Relaxed structures: P63/mmc Ho(0001) on P-3m1 Ni2In3(01-11)

13 cells of Ho(0001) on 5 of Ni2In3(01-11), with [2-750] along [5-1-4-3]; the film is strained by +0.1% and −2.5% in the plane and +1.1% along its normal. The learned potential PET-MAD placed the film on the substrate, for up to three pairs of terminations. DFT then relaxed up to 6 Å on each side of the interface, with the rest of the substrate held and the rest of the film rigid, and the same atoms of each slab alone.

The strained slab of P63/mmc Ho(0001) alone (Ho65), relaxed in r2SCAN+rVV10:
65
Lattice="-10.9427 -6.4868 0 10.9427 -6.4868 0 0 0 25.6" pbc="T T F"
Ho 3.337 -10.963 7.267
Ho -0.03 -9.966 7.271
Ho -3.398 -8.967 7.271
Ho 5.862 -8.468 7.27
Ho -6.764 -7.969 7.27
Ho 2.495 -7.47 7.276
Ho -0.872 -6.472 7.268
Ho 8.387 -5.973 7.27
Ho -4.239 -5.474 7.272
Ho 5.021 -4.976 7.268
Ho 1.653 -3.977 7.27
Ho -1.714 -2.98 7.27
Ho 0.811 -0.485 7.273
Ho -0.561 -11.941 10.003
Ho 1.964 -9.446 10.003
Ho -1.403 -8.448 10.002
Ho 7.856 -7.949 10.002
Ho -4.77 -7.45 10.003
Ho 4.49 -6.95 10.003
Ho -8.136 -6.452 10.002
Ho 1.122 -5.953 10.003
Ho -2.245 -4.955 10.002
Ho 7.015 -4.456 10.002
Ho -5.612 -3.957 10.002
Ho 3.648 -3.458 10.001
Ho 0.281 -2.46 10.003
Ho 3.347 -10.951 12.81
Ho -0.02 -9.953 12.81
Ho -3.387 -8.955 12.81
Ho 5.872 -8.456 12.81
Ho -6.754 -7.957 12.81
Ho 2.506 -7.458 12.81
Ho -10.121 -6.959 12.81
Ho -0.861 -6.46 12.81
Ho 8.398 -5.961 12.81
Ho -4.228 -5.462 12.81
Ho 5.031 -4.963 12.81
Ho 1.664 -3.965 12.81
Ho -1.703 -2.967 12.81
Ho -0.558 -11.933 15.713
Ho 1.967 -9.438 15.713
Ho -1.4 -8.44 15.713
Ho 7.86 -7.941 15.713
Ho -4.767 -7.442 15.713
Ho 4.492 -6.943 15.713
Ho -8.134 -6.444 15.713
Ho 1.126 -5.945 15.713
Ho -2.241 -4.947 15.713
Ho 7.018 -4.448 15.713
Ho -5.608 -3.949 15.713
Ho 3.651 -3.45 15.713
Ho 0.284 -2.452 15.713
Ho 3.341 -10.967 18.497
Ho -0.026 -9.969 18.497
Ho -3.393 -8.971 18.497
Ho 5.866 -8.472 18.497
Ho -6.76 -7.973 18.497
Ho 2.499 -7.474 18.497
Ho -0.868 -6.476 18.497
Ho 8.392 -5.977 18.497
Ho -4.235 -5.478 18.497
Ho 5.025 -4.979 18.497
Ho 1.658 -3.981 18.497
Ho -1.709 -2.983 18.497
Ho 0.816 -0.488 18.497
